Relaxed surfaces of CsKAl2Si2 (P4mm)

Miller indices refer to the conventional cell with roughly a = 4.3 Å, c = 8.8 Å. A slab's termination, or an adsorbate's site, needn't be the most stable one. Unless it was free, the lattice is the bulk crystal's, which may come from another functional.

A (001) slab (4 Al, 2 Cs, 2 K and 4 Si atoms), relaxed in r2SCAN with the first 4 atoms held:
12
Lattice="4.2646 0 0 0 4.2646 0 0 0 31.894" pbc="T T F"
Si 0 0 12.458
Cs 2.132 2.132 14.36
K 0 0 17.534
Si 2.132 2.132 18.878
K 0 0 8.095
Si 2.132 2.132 9.529
Al 2.132 0 11.005
Al 0 2.132 11.005
Al 2.132 0 20.36
Al 0 2.132 20.36
Si 0 0 21.804
Cs 2.132 2.132 23.721
